Relaxed point defects in MgZnO2 (Pmc21)

Each is one defect in a periodic cell, named by the atoms that it adds and removes. Nearby atoms may have rearranged, and its site needn't be the most stable one. Unless it was free, the lattice is the bulk crystal's, which may come from another functional.

One O vacancy (Mg16O31Zn16, charge +2), relaxed in r2SCAN:
63
Lattice="-6.5296 5.6141 5.1526 -6.5296 5.6141 -5.1526 -6.5296 -5.6141 5.1526" pbc="T T T"
Mg -6.528 4.278 -2.765
O -8.172 3.748 -1.987
O -4.882 3.747 -1.988
O -9.779 6.529 -1.971
Mg -9.777 0.94 -0.005
Mg -3.277 0.939 -0.005
Mg -6.527 0.969 0.004
Zn -8.167 3.747 0.005
Zn -4.89 3.747 0.005
Zn -11.441 3.798 -0.01
Mg -13.057 6.579 0.018
Mg -9.795 6.571 0.005
Zn -11.374 9.341 -0.028
O -13.056 10.328 0.518
O -11.448 1.857 0.556
O -8.171 1.864 0.594
O -4.883 1.864 0.595
O -13.057 4.708 0.625
O -9.796 4.698 0.607
O -6.528 4.658 0.633
O -11.425 7.486 0.605
Zn -15.031 2.076 2.422
Zn -11.082 2.078 2.42
Mg -9.795 -0.952 2.566
Mg -3.259 -0.952 2.567
Mg -6.527 -0.941 2.563
Zn -8.123 1.841 2.566
Zn -4.931 1.842 2.568
Mg -6.527 4.542 2.621
Mg -13.058 4.683 2.586
Mg -9.773 4.698 2.57
Zn -11.41 7.449 2.584
Zn -14.705 7.45 2.584
O -8.158 -1.827 3.173
O -4.896 -1.828 3.172
O -9.805 0.914 3.182
O -6.527 0.912 3.201
O -8.194 3.717 3.158
O -4.859 3.718 3.157
O -14.694 3.773 3.164
O -11.421 3.774 3.163
O -16.323 6.537 3.198
O -9.793 6.535 3.198
O -13.057 6.554 3.186
Mg -6.529 -4.654 5.025
Zn -8.144 -1.817 5.144
Zn -8.21 3.727 5.125
Mg -9.792 0.957 5.157
Zn -14.683 3.757 5.166
Zn -11.432 3.756 5.165
O -8.139 -3.757 5.711
O -13.057 4.703 5.745
O -9.79 -0.917 5.759
O -14.72 1.886 5.759
O -11.398 1.884 5.755
O -8.16 1.871 5.757
O -16.319 4.698 5.756
O -9.795 4.697 5.756
Mg -13.059 0.958 5.872
Mg -9.81 -0.913 7.722
Zn -14.782 1.942 7.771
Zn -11.333 1.942 7.768
O -13.057 0.91 8.129

One interstitial Mg atom (Mg17O32Zn16, charge +2), loosely relaxed in r2SCAN:
65
Lattice="-6.5296 5.6141 5.1526 -6.5296 5.6141 -5.1526 -6.5296 -5.6141 5.1526" pbc="T T T"
Mg -6.569 4.619 -2.664
O -8.188 3.701 -2.071
O -4.916 3.841 -2.014
O -9.793 6.456 -1.974
Mg -9.792 0.827 -0.148
Zn -11.508 3.798 -0.139
Zn -8.075 3.796 -0.138
Mg -13.013 0.989 -0.02
Mg -6.572 0.988 -0.018
Zn -4.903 3.761 -0.031
Mg -9.793 6.5 0.009
Zn -11.407 9.316 -0.022
Mg -3.262 1.07 0.066
Mg -13.006 6.534 0.055
O -13.059 10.315 0.517
O -11.31 1.902 0.65
O -8.275 1.902 0.649
O -4.948 1.89 0.604
O -13.047 4.673 0.621
O -6.537 4.672 0.621
O -11.392 7.451 0.607
O -9.793 4.582 0.721
Mg -9.792 2.795 1.687
Mg -6.486 -0.996 2.489
Mg -3.263 -0.983 2.457
Mg -9.793 -0.902 2.545
Zn -14.687 7.433 2.485
Zn -14.759 1.878 2.58
Zn -4.827 1.876 2.58
Mg -13.033 4.639 2.582
Mg -6.551 4.639 2.582
Zn -11.45 7.575 2.581
Zn -11.694 1.726 2.734
Zn -7.893 1.725 2.74
Mg -9.792 4.95 2.795
O -11.311 3.678 3.034
O -8.273 3.679 3.034
O -4.867 -1.914 3.082
O -8.14 -1.773 3.139
O -9.793 1.072 3.054
O -14.682 3.746 3.147
O -4.902 3.745 3.145
O -16.32 6.496 3.074
O -13.22 0.812 3.236
O -6.365 0.811 3.237
O -13.052 6.537 3.158
O -9.79 6.76 3.266
Zn -8.152 -1.852 5.121
Mg -9.793 0.968 5.085
Zn -14.707 3.7 5.132
Zn -11.432 3.746 5.091
Zn -8.154 3.746 5.092
Mg -13.108 0.919 5.207
O -11.445 1.861 5.638
O -8.14 1.861 5.637
O -9.793 4.735 5.609
O -9.792 -0.902 5.675
O -16.322 4.662 5.733
O -13.057 4.699 5.67
O -8.106 -3.723 5.758
O -14.722 1.835 5.76
Mg -9.792 -0.996 7.645
Zn -11.424 1.819 7.638
Zn -14.662 1.962 7.733
O -13.06 0.923 8.31

O in place of one Mg atom (Mg15O33Zn16, charge +2), loosely relaxed in r2SCAN:
64
Lattice="-6.5296 5.6141 5.1526 -6.5296 5.6141 -5.1526 -6.5296 -5.6141 5.1526" pbc="T T T"
Mg -6.526 4.643 -2.539
O -8.166 3.742 -1.978
O -4.887 3.742 -1.978
O -9.764 6.527 -2.017
Zn -11.478 3.887 -0.065
Mg -9.853 0.92 -0.018
Mg -3.2 0.921 -0.018
Mg -6.527 0.987 0.012
Zn -8.169 3.726 -0.004
Zn -4.881 3.724 -0.005
Mg -9.804 6.551 -0.024
Zn -11.413 9.336 0.001
O -13.055 1.24 0.145
O -8.235 1.843 0.574
O -4.818 1.842 0.574
O -11.859 1.886 0.63
O -6.525 4.607 0.626
O -9.824 4.66 0.585
O -13.056 4.768 0.606
O -11.408 7.467 0.596
O -13.056 10.117 0.647
Mg -6.527 -0.946 2.532
Mg -9.803 -0.969 2.559
Mg -3.25 -0.969 2.56
Zn -8.169 1.863 2.558
Zn -4.887 1.863 2.558
Mg -6.526 4.596 2.622
Mg -13.057 4.698 2.585
Mg -9.783 4.656 2.569
Zn -14.694 7.476 2.591
Zn -11.42 7.476 2.592
Zn -14.627 1.859 2.839
Zn -11.487 1.86 2.84
O -9.821 0.913 3.136
O -14.683 3.76 3.134
O -11.43 3.761 3.134
O -8.154 -1.866 3.152
O -4.899 -1.865 3.152
O -6.527 0.922 3.155
O -8.179 3.727 3.178
O -4.874 3.726 3.179
O -16.357 6.54 3.183
O -9.757 6.539 3.183
O -13.057 6.558 3.195
O -13.057 0.858 3.309
Zn -8.105 -1.727 5.087
Mg -9.779 0.938 5.128
Mg -6.527 1.023 5.128
Zn -14.694 3.789 5.142
Zn -11.415 3.79 5.142
Zn -8.169 3.724 5.152
Mg -13.056 0.912 5.314
O -9.758 -0.953 5.739
O -14.724 1.889 5.669
O -11.389 1.89 5.67
O -8.175 1.855 5.749
O -16.344 4.7 5.748
O -13.055 4.71 5.727
O -9.767 4.701 5.749
O -7.722 -3.728 5.781
Mg -9.8 -0.958 7.723
Zn -14.712 1.887 7.664
Zn -11.403 1.888 7.665
O -13.057 0.929 7.92

O in place of one Mg atom (Mg15O33Zn16, charge -2), loosely relaxed in r2SCAN:
64
Lattice="-6.5296 5.6141 5.1526 -6.5296 5.6141 -5.1526 -6.5296 -5.6141 5.1526" pbc="T T T"
Mg -6.487 4.692 -2.574
O -8.137 3.741 -1.996
O -4.843 3.731 -1.989
O -9.769 6.498 -1.971
Mg -6.535 0.924 -0.057
Mg -9.808 0.933 -0.014
Mg -3.21 0.897 0.012
Zn -11.399 3.717 0.002
Zn -8.141 3.705 -0.01
Zn -4.834 3.682 -0.005
Mg -9.761 6.543 -0.018
Mg -13.013 6.64 -0.032
Zn -11.391 9.353 -0.012
O -4.921 1.777 0.544
O -8.14 1.813 0.552
O -6.49 4.537 0.616
O -9.736 4.701 0.6
O -13.006 4.77 0.564
O -11.361 7.44 0.581
O -11.248 1.957 0.651
O -13.002 10.05 0.677
Mg -3.224 -0.968 2.544
Mg -9.782 -0.946 2.543
Mg -6.475 -0.945 2.541
Zn -11.479 1.827 2.537
Zn -4.83 1.841 2.515
Zn -8.148 1.857 2.532
Mg -13.026 4.656 2.527
Zn -14.672 7.487 2.53
Mg -9.76 4.641 2.56
Mg -6.485 4.608 2.609
Zn -11.39 7.48 2.558
Zn -14.563 1.781 2.723
O -8.123 -1.829 3.105
O -9.757 0.911 3.148
O -4.823 3.709 3.138
O -11.411 3.766 3.127
O -13.037 6.524 3.132
O -4.86 -1.845 3.16
O -6.494 0.926 3.153
O -14.625 3.74 3.157
O -8.143 3.724 3.161
O -16.272 6.5 3.168
O -9.763 6.515 3.187
O -12.958 0.868 3.42
Zn -8.124 -1.607 5.049
Mg -9.799 1.028 5.095
Zn -14.669 3.734 5.136
Zn -11.439 3.74 5.097
Zn -8.121 3.79 5.17
Mg -13.008 0.898 5.471
O -9.832 -0.803 5.716
O -8.147 1.839 5.708
O -14.717 1.881 5.706
O -11.355 1.928 5.741
O -9.819 4.637 5.736
O -16.287 4.682 5.738
O -13.049 4.695 5.737
O -7.875 -4.415 5.933
O -8.798 -3.174 5.882
Mg -9.735 -0.992 7.671
O -13.027 0.903 7.743
Zn -14.674 1.868 7.748
Zn -11.374 1.87 7.764

O in place of one Mg atom (Mg15O33Zn16, charge -4), loosely relaxed in r2SCAN:
64
Lattice="-6.5296 5.6141 5.1526 -6.5296 5.6141 -5.1526 -6.5296 -5.6141 5.1526" pbc="T T T"
Mg -6.524 4.621 -2.559
Mg -9.789 4.622 -2.505
O -8.162 3.663 -2.002
O -4.887 3.659 -2.002
O -9.792 6.485 -1.972
Mg -6.525 0.725 -0.17
Mg -9.673 0.874 -0.053
Mg -3.383 0.86 -0.064
Mg -9.783 6.608 -0.053
Zn -8.226 3.637 0.007
Zn -4.826 3.635 0.007
Zn -11.417 9.438 -0.024
Zn -11.572 3.597 0.076
O -13.059 4.971 0.287
O -7.993 1.73 0.439
O -5.055 1.728 0.44
O -9.722 4.79 0.53
O -11.384 7.534 0.547
O -6.525 4.522 0.589
O -13.058 10.144 0.657
O -10.514 2.231 0.883
O -13.052 2.72 1.317
Mg -13.057 4.468 2.318
Zn -8.27 1.824 2.4
Zn -4.786 1.822 2.401
Zn -14.521 1.874 2.441
Zn -11.587 1.881 2.457
Mg -9.818 4.56 2.456
Zn -14.681 7.409 2.519
Zn -11.432 7.406 2.516
Mg -9.793 -0.994 2.64
Mg -6.528 4.56 2.56
Mg -6.528 -0.909 2.755
O -13.057 6.394 3.017
O -6.527 1.044 3.064
O -8.189 3.698 3.128
O -4.866 3.697 3.127
O -9.793 6.45 3.132
O -16.322 6.459 3.143
O -8.158 -1.915 3.198
O -4.897 -1.916 3.201
O -9.786 0.864 3.186
O -14.699 3.839 3.26
O -11.417 3.845 3.267
O -13.055 0.795 3.364
Mg -6.528 1.189 5.016
Mg -9.797 0.987 5.104
Zn -8.171 3.825 5.131
Zn -8.02 -2.009 5.227
Zn -14.661 3.713 5.183
Zn -11.455 3.711 5.188
Mg -13.057 0.855 5.349
O -9.856 -0.831 5.694
O -14.709 1.861 5.743
O -11.403 1.857 5.743
O -8.2 1.92 5.702
O -16.303 4.673 5.812
O -9.815 4.666 5.819
O -13.058 4.622 5.902
O -9.046 -3.406 6.007
Mg -9.771 -1.043 7.623
Zn -11.427 1.833 7.75
Zn -14.689 1.832 7.753
O -13.057 0.844 7.913

O in place of one Mg atom (Mg15O33Zn16, charge +1, atomic moments summing to 0.9 μB), loosely relaxed in r2SCAN:
64
Lattice="-6.5296 5.6141 5.1526 -6.5296 5.6141 -5.1526 -6.5296 -5.6141 5.1526" pbc="T T T"
Mg -6.527 4.647 -2.509
O -8.178 3.735 -1.994
O -4.875 3.735 -1.995
O -9.767 6.528 -2.022
Mg -9.887 0.936 -0.005
Mg -3.166 0.936 -0.004
Mg -6.526 0.989 0.009
Zn -8.179 3.71 -0.02
Zn -4.874 3.711 -0.021
Zn -11.477 3.866 -0.045
Mg -9.803 6.548 -0.033
Zn -11.403 9.327 -0.006
O -13.056 1.285 0.157
O -8.243 1.827 0.572
O -4.81 1.827 0.572
O -6.526 4.559 0.587
O -9.82 4.664 0.591
O -13.057 4.77 0.608
O -11.408 7.453 0.589
O -11.826 1.911 0.677
O -13.054 10.077 0.674
Mg -6.527 -0.949 2.542
Mg -9.799 -0.968 2.555
Mg -3.254 -0.968 2.557
Zn -8.171 1.865 2.554
Zn -4.885 1.865 2.553
Mg -6.526 4.604 2.575
Mg -13.057 4.699 2.579
Mg -9.776 4.668 2.572
Zn -14.701 7.472 2.583
Zn -11.415 7.471 2.584
Zn -14.612 1.858 2.843
Zn -11.503 1.859 2.842
O -9.818 0.914 3.13
O -14.687 3.772 3.135
O -11.425 3.773 3.134
O -8.156 -1.858 3.16
O -4.898 -1.858 3.161
O -6.527 0.924 3.153
O -8.171 3.73 3.169
O -4.881 3.729 3.169
O -16.361 6.544 3.197
O -9.753 6.544 3.197
O -13.058 6.557 3.194
O -13.057 0.853 3.364
Zn -8.107 -1.749 5.106
Mg -9.78 0.934 5.12
Mg -6.527 1.012 5.128
Zn -8.177 3.713 5.147
Zn -14.695 3.796 5.141
Zn -11.412 3.795 5.14
Mg -13.056 0.906 5.41
O -14.746 1.906 5.65
O -9.762 -0.95 5.744
O -8.175 1.839 5.741
O -11.366 1.906 5.651
O -16.349 4.71 5.747
O -13.054 4.719 5.736
O -9.76 4.711 5.748
O -7.757 -3.703 5.83
Mg -9.806 -0.947 7.725
Zn -14.705 1.89 7.663
Zn -11.409 1.891 7.664
O -13.057 0.913 7.766

O in place of one Mg atom (Mg15O33Zn16, charge -1, atomic moments summing to 0.9 μB), loosely relaxed in r2SCAN:
64
Lattice="-6.5296 5.6141 5.1526 -6.5296 5.6141 -5.1526 -6.5296 -5.6141 5.1526" pbc="T T T"
Mg -9.761 4.665 -2.599
Mg -6.503 4.698 -2.565
O -4.859 3.739 -2
O -8.145 3.754 -1.999
O -9.764 6.535 -1.965
Mg -3.306 0.835 -0.117
Mg -9.808 0.97 -0.007
Mg -6.499 0.962 -0.02
Zn -11.405 3.699 -0.006
Zn -8.137 3.707 -0.018
Zn -4.858 3.707 -0.026
Mg -9.802 6.548 0.013
Zn -11.417 9.397 -0.01
O -11.401 7.479 0.549
O -8.128 1.822 0.57
O -4.835 1.813 0.564
O -6.49 4.539 0.624
O -9.748 4.693 0.569
O -13.002 4.766 0.582
O -11.285 1.943 0.659
O -13.04 10.116 0.666
O -14.321 1.235 1.091
Mg -9.797 -0.939 2.53
Mg -6.487 -0.945 2.532
Mg -9.786 4.599 2.519
Mg -13.025 4.675 2.548
Zn -14.674 7.496 2.55
Zn -11.44 7.497 2.514
Zn -11.481 1.823 2.551
Zn -8.169 1.856 2.551
Zn -4.85 1.879 2.55
Mg -6.519 4.617 2.612
O -8.146 -1.821 3.097
O -6.495 0.928 3.135
Zn -14.558 1.834 3.065
O -4.85 3.744 3.149
O -14.658 3.767 3.129
O -11.429 3.753 3.147
O -9.819 6.491 3.079
O -4.872 -1.828 3.157
O -9.77 0.9 3.173
O -8.167 3.725 3.168
O -16.289 6.532 3.175
O -13.044 6.539 3.166
O -12.948 0.855 3.463
Zn -8.092 -1.624 5.06
Mg -9.784 0.969 5.123
Mg -6.497 1.013 5.101
Zn -11.416 3.698 5.114
O -8.277 -3.59 5.246
Zn -8.134 3.746 5.167
Zn -14.668 3.803 5.159
Mg -13.004 0.902 5.52
O -14.726 1.911 5.631
O -9.77 -0.913 5.74
O -8.147 1.824 5.722
O -16.301 4.71 5.725
O -13.022 4.708 5.724
O -9.803 4.655 5.736
O -11.327 1.893 5.764
Mg -9.774 -0.944 7.713
O -13.066 0.92 7.722
Zn -14.713 1.884 7.719
Zn -11.402 1.886 7.788

O in place of one Mg atom (Mg15O33Zn16, charge -3, atomic moments summing to 0.9 μB), loosely relaxed in r2SCAN:
64
Lattice="-6.5296 5.6141 5.1526 -6.5296 5.6141 -5.1526 -6.5296 -5.6141 5.1526" pbc="T T T"
Mg -6.527 4.631 -2.568
Mg -9.786 4.628 -2.539
O -8.166 3.672 -2.007
O -4.888 3.67 -2.009
O -9.786 6.495 -1.982
Mg -6.524 0.81 -0.126
Mg -9.708 0.877 -0.059
Mg -3.342 0.871 -0.062
Zn -11.528 3.693 0.035
Zn -8.199 3.667 -0.01
Zn -4.856 3.667 -0.012
Mg -9.781 6.591 -0.047
Zn -11.421 9.416 -0.013
O -13.059 4.925 0.389
O -8.054 1.765 0.486
O -4.991 1.764 0.486
O -9.749 4.755 0.538
O -11.391 7.506 0.544
O -6.527 4.524 0.604
O -13.057 10.141 0.65
O -10.72 2.17 0.818
O -13.048 2.582 1.311
Mg -13.057 4.465 2.364
Zn -14.553 1.827 2.523
Zn -11.557 1.827 2.53
Zn -8.235 1.83 2.454
Zn -4.822 1.83 2.455
Mg -9.805 4.589 2.483
Zn -14.671 7.417 2.519
Zn -11.441 7.413 2.516
Mg -9.798 -0.988 2.609
Mg -6.528 -0.933 2.65
Mg -6.528 4.576 2.582
O -6.527 0.988 3.088
O -8.187 3.701 3.135
O -4.867 3.701 3.135
O -13.057 6.405 3.06
O -16.316 6.473 3.14
O -9.799 6.468 3.136
O -8.154 -1.887 3.175
O -4.901 -1.887 3.179
O -9.796 0.876 3.176
O -14.705 3.791 3.216
O -11.409 3.794 3.219
O -13.057 0.793 3.402
Mg -6.528 1.138 5.04
Mg -9.802 0.973 5.11
Zn -8.165 3.8 5.141
Zn -8.06 -1.916 5.184
Zn -14.67 3.721 5.154
Zn -11.445 3.72 5.155
Mg -13.058 0.869 5.408
O -9.834 -0.864 5.696
O -14.725 1.876 5.738
O -11.389 1.874 5.738
O -8.194 1.891 5.699
O -13.057 4.649 5.828
O -16.303 4.673 5.789
O -9.812 4.67 5.793
O -8.837 -3.459 5.951
Mg -9.78 -1.02 7.642
Zn -11.417 1.849 7.75
O -13.057 0.868 7.846
Zn -14.699 1.847 7.751

O in place of one Zn atom (Mg16O33Zn15, charge +2), loosely relaxed in r2SCAN:
64
Lattice="-6.5296 5.6141 5.1526 -6.5296 5.6141 -5.1526 -6.5296 -5.6141 5.1526" pbc="T T T"
Mg -6.482 4.522 -2.66
Mg -9.796 4.642 -2.563
O -4.874 3.721 -1.973
O -8.139 3.791 -1.987
O -9.778 6.518 -1.962
Mg -3.322 0.924 -0.039
Mg -6.541 0.954 0.012
Zn -8.146 3.744 -0.005
Zn -4.88 3.735 0.016
Zn -11.465 3.869 0.035
Mg -13.083 6.578 0.039
Mg -9.783 6.551 0.019
Zn -11.422 9.311 -0.04
Mg -9.778 0.929 0.137
O -6.518 4.74 0.539
O -8.16 1.88 0.62
O -4.911 1.857 0.599
O -13.106 4.683 0.623
O -9.8 4.657 0.607
O -11.422 7.451 0.597
O -13.064 10.252 0.562
O -11.609 1.768 0.887
O -11.696 1.709 2.37
Zn -14.901 2.008 2.477
Mg -6.52 4.654 2.534
Mg -9.771 -1.03 2.57
Mg -6.525 -0.974 2.602
Zn -8.11 1.871 2.602
Zn -4.902 1.861 2.575
Mg -9.77 4.629 2.572
Mg -16.356 4.726 2.621
Mg -13.111 4.698 2.591
Zn -11.426 7.448 2.583
Zn -14.739 7.498 2.621
O -12.873 1.033 2.835
O -4.899 3.74 3.141
O -9.777 6.514 3.145
O -8.137 -1.917 3.162
O -4.895 -1.89 3.24
O -9.591 0.809 3.189
O -6.506 0.902 3.213
O -8.135 3.743 3.16
O -14.724 3.776 3.18
O -13.089 6.569 3.192
O -11.457 3.951 3.253
O -16.37 6.579 3.316
Mg -6.685 -4.753 5.126
Zn -8.21 -1.85 5.128
Mg -9.789 0.96 5.133
Zn -11.434 3.746 5.15
Zn -8.194 3.711 5.143
Mg -13.005 0.993 5.151
Zn -14.691 3.747 5.17
O -8.231 -3.751 5.711
O -14.654 1.843 5.685
O -11.406 1.887 5.748
O -9.806 -0.899 5.794
O -8.185 1.858 5.79
O -16.346 4.658 5.759
O -13.066 4.686 5.78
O -9.804 4.68 5.768
Zn -14.675 1.843 7.691
Zn -11.43 1.869 7.734
O -13.047 0.907 8.338

O in place of one Zn atom (Mg16O33Zn15, charge -2), loosely relaxed in r2SCAN:
64
Lattice="-6.5296 5.6141 5.1526 -6.5296 5.6141 -5.1526 -6.5296 -5.6141 5.1526" pbc="T T T"
Mg -6.527 4.619 -2.585
Mg -9.754 4.69 -2.49
O -8.154 3.681 -2
O -4.899 3.679 -2.011
O -9.82 6.58 -1.981
Mg -13.076 0.924 0.022
Mg -9.781 0.923 0.025
Mg -6.534 0.895 -0.047
Mg -3.264 0.896 -0.047
Zn -8.129 3.718 -0.026
Zn -4.9 3.71 -0.025
Mg -9.771 6.604 -0.028
Zn -11.429 9.352 -0.009
O -11.428 1.845 0.065
Zn -11.427 3.742 0.07
O -4.9 1.812 0.526
O -13.119 4.735 0.513
O -9.736 4.735 0.512
O -8.136 1.841 0.566
O -6.508 4.648 0.619
O -11.429 7.462 0.578
O -13.069 10.263 0.59
O -11.427 3.322 2.367
Zn -4.9 1.855 2.52
Mg -13.036 4.585 2.498
Mg -9.819 4.586 2.497
Mg -9.8 -0.996 2.566
Zn -14.629 1.827 2.57
Zn -8.227 1.828 2.57
Mg -16.314 4.613 2.573
Mg -6.543 4.613 2.574
Zn -14.719 7.438 2.551
Zn -11.429 7.406 2.572
Mg -6.571 -0.926 2.661
O -4.898 -1.8 3.119
O -14.672 3.727 3.149
O -8.185 3.728 3.15
O -13.086 6.491 3.127
O -9.771 6.492 3.127
O -8.172 -1.931 3.154
O -6.507 0.964 3.172
O -4.899 3.731 3.156
O -16.264 6.445 3.185
O -13.249 0.749 3.253
O -9.608 0.749 3.251
O -11.427 4.253 3.612
Zn -8.197 -1.895 5.127
Mg -13.027 0.926 5.136
Mg -9.832 0.926 5.135
Mg -6.558 0.99 5.125
Zn -14.659 3.731 5.138
Zn -8.198 3.731 5.138
Zn -11.427 3.68 5.496
O -8.191 -3.774 5.719
O -14.668 1.862 5.73
O -8.192 1.862 5.728
O -16.317 4.646 5.741
O -9.82 -0.967 5.769
O -11.429 1.798 5.892
O -13.103 4.7 5.851
O -9.752 4.701 5.852
Zn -14.67 1.826 7.704
Zn -11.429 1.839 8.009
O -13.124 0.831 8.335

O in place of one Zn atom (Mg16O33Zn15, charge -4), loosely relaxed in r2SCAN:
64
Lattice="-6.5296 5.6141 5.1526 -6.5296 5.6141 -5.1526 -6.5296 -5.6141 5.1526" pbc="T T T"
Mg -6.55 4.497 -2.597
Mg -9.8 4.701 -2.548
O -4.896 3.599 -1.986
O -8.236 3.7 -1.966
O -9.835 6.539 -1.872
Mg -6.409 0.848 -0.228
Mg -3.403 0.848 -0.216
Zn -8.172 3.681 0.024
Zn -4.896 3.728 0.009
Zn -11.427 9.284 -0.034
Mg -13.08 0.891 0.077
Mg -9.779 0.887 0.101
Zn -11.42 3.645 0.074
Mg -9.746 6.524 0.122
Mg -13.116 6.528 0.192
O -11.43 1.78 0.268
O -8.055 1.779 0.535
O -13.052 4.617 0.639
O -9.796 4.633 0.647
O -6.531 4.695 0.571
O -11.416 7.426 0.617
O -13.063 10.193 0.579
O -4.907 1.903 0.664
Mg -6.553 4.64 2.538
Zn -14.947 7.514 2.46
Mg -9.773 -1.12 2.553
Mg -6.523 -0.911 2.619
Zn -14.693 1.804 2.551
Zn -8.153 1.799 2.564
Zn -4.915 1.833 2.619
Zn -11.423 7.245 2.64
Mg -12.875 4.58 2.674
Mg -9.971 4.585 2.684
O -13.366 6.576 2.827
O -9.486 6.571 2.911
O -13.293 0.665 3.117
O -9.576 0.67 3.093
O -11.42 3.284 3.085
O -14.669 3.718 3.11
O -8.179 3.718 3.103
O -4.896 3.751 3.135
O -8.09 -1.914 3.189
O -4.894 -1.834 3.162
O -16.36 6.442 3.236
O -6.5 0.92 3.321
O -11.447 5.614 3.92
Mg -12.987 0.957 4.972
Mg -9.882 0.962 4.954
Zn -11.429 3.734 4.998
Zn -14.652 3.719 5.09
Zn -8.199 3.724 5.084
Zn -8.153 -1.935 5.177
O -14.594 1.848 5.637
O -8.284 1.857 5.625
O -8.27 -3.837 5.688
O -9.792 -0.912 5.723
O -16.319 4.571 5.732
O -11.433 1.821 5.809
O -13.122 4.663 5.825
O -9.736 4.661 5.814
Zn -14.455 1.894 7.618
Mg -9.767 -0.972 7.695
Zn -11.424 1.852 7.839
O -13.021 0.829 8.373

O in place of one Zn atom (Mg16O33Zn15, charge +1, atomic moments summing to 0.9 μB), loosely relaxed in r2SCAN:
64
Lattice="-6.5296 5.6141 5.1526 -6.5296 5.6141 -5.1526 -6.5296 -5.6141 5.1526" pbc="T T T"
Mg -6.482 4.538 -2.655
Mg -9.798 4.652 -2.561
O -4.876 3.724 -1.973
O -8.141 3.795 -1.987
O -9.765 6.526 -1.957
Mg -3.321 0.929 -0.043
Mg -6.548 0.952 0.014
Zn -8.151 3.744 -0.006
Zn -4.881 3.74 0.015
Zn -11.473 3.842 0.042
Mg -13.08 6.577 0.031
Mg -9.785 6.553 0.018
Zn -11.425 9.311 -0.034
Mg -9.8 0.929 0.15
O -6.523 4.745 0.536
O -8.17 1.88 0.609
O -4.914 1.858 0.591
O -13.105 4.688 0.623
O -9.806 4.658 0.602
O -11.423 7.448 0.599
O -13.068 10.251 0.565
O -11.632 1.761 0.856
O -11.735 1.682 2.36
Zn -14.85 1.988 2.487
Mg -6.512 4.657 2.53
Mg -9.771 -1.022 2.575
Mg -6.525 -0.965 2.606
Zn -8.101 1.873 2.599
Zn -4.892 1.862 2.577
Mg -9.764 4.636 2.569
Mg -16.345 4.722 2.624
Mg -13.101 4.694 2.59
Zn -11.431 7.448 2.586
Zn -14.742 7.499 2.628
O -12.951 0.998 2.861
O -4.894 3.747 3.141
O -9.77 6.521 3.14
O -8.136 -1.917 3.157
O -4.893 -1.889 3.24
O -9.564 0.795 3.207
O -6.485 0.905 3.214
O -14.715 3.776 3.181
O -8.128 3.756 3.157
O -13.096 6.563 3.194
O -11.441 3.977 3.253
O -16.37 6.576 3.322
Mg -6.691 -4.756 5.122
Zn -8.214 -1.85 5.129
Mg -13.001 0.994 5.111
Mg -9.785 0.958 5.13
Zn -8.198 3.711 5.142
Zn -14.686 3.749 5.173
Zn -11.432 3.749 5.159
O -8.235 -3.75 5.704
O -14.65 1.837 5.68
O -11.407 1.875 5.742
O -9.809 -0.898 5.802
O -8.181 1.859 5.794
O -16.344 4.655 5.763
O -13.068 4.695 5.791
O -9.797 4.693 5.776
Zn -14.669 1.843 7.689
Zn -11.428 1.867 7.727
O -13.043 0.904 8.338

O in place of one Zn atom (Mg16O33Zn15, charge -1, atomic moments summing to 0.9 μB), loosely relaxed in r2SCAN:
64
Lattice="-6.5296 5.6141 5.1526 -6.5296 5.6141 -5.1526 -6.5296 -5.6141 5.1526" pbc="T T T"
Mg -6.514 4.641 -2.578
Mg -9.754 4.682 -2.535
O -8.15 3.71 -1.996
O -4.899 3.693 -1.999
O -9.813 6.554 -1.98
Mg -9.776 0.927 0.008
Mg -6.534 0.925 -0.027
Mg -3.264 0.926 -0.027
O -11.429 1.856 0.041
Zn -11.428 3.746 -0.009
Zn -8.14 3.725 -0.019
Zn -4.9 3.723 -0.014
Mg -9.783 6.587 -0.022
Zn -11.429 9.352 -0.002
O -8.144 1.849 0.574
O -4.899 1.827 0.552
O -13.079 4.71 0.554
O -9.777 4.71 0.555
O -6.52 4.659 0.611
O -11.429 7.462 0.581
O -13.063 10.279 0.6
O -11.437 3.104 2.437
Zn -4.898 1.852 2.546
Mg -13.112 4.613 2.517
Mg -9.746 4.611 2.516
Mg -9.812 -0.974 2.574
Mg -6.574 -0.933 2.619
Zn -14.648 1.826 2.576
Zn -8.207 1.825 2.575
Mg -6.531 4.614 2.569
Zn -11.43 7.431 2.57
Zn -14.695 7.458 2.562
O -4.898 -1.808 3.076
O -8.177 -1.908 3.156
O -13.209 0.801 3.247
O -9.641 0.796 3.247
O -6.512 0.939 3.173
O -14.697 3.719 3.162
O -8.161 3.719 3.161
O -4.899 3.728 3.163
O -16.253 6.456 3.167
O -13.068 6.487 3.151
O -9.791 6.485 3.151
O -11.428 4.129 3.477
Zn -8.186 -1.89 5.132
Mg -6.545 0.974 5.13
Mg -6.551 -4.687 5.159
Mg -13.036 0.937 5.155
Mg -9.819 0.936 5.153
Zn -14.686 3.729 5.15
Zn -8.17 3.73 5.15
Zn -11.429 3.683 5.509
O -8.183 -3.766 5.728
O -14.685 1.856 5.738
O -8.173 1.858 5.738
O -9.807 -0.957 5.764
O -16.322 4.662 5.752
O -13.086 4.695 5.798
O -9.772 4.695 5.797
O -11.428 1.81 5.876
Mg -9.796 -0.999 7.722
Zn -14.694 1.841 7.714
Zn -11.429 1.821 7.996
O -13.135 0.841 8.319
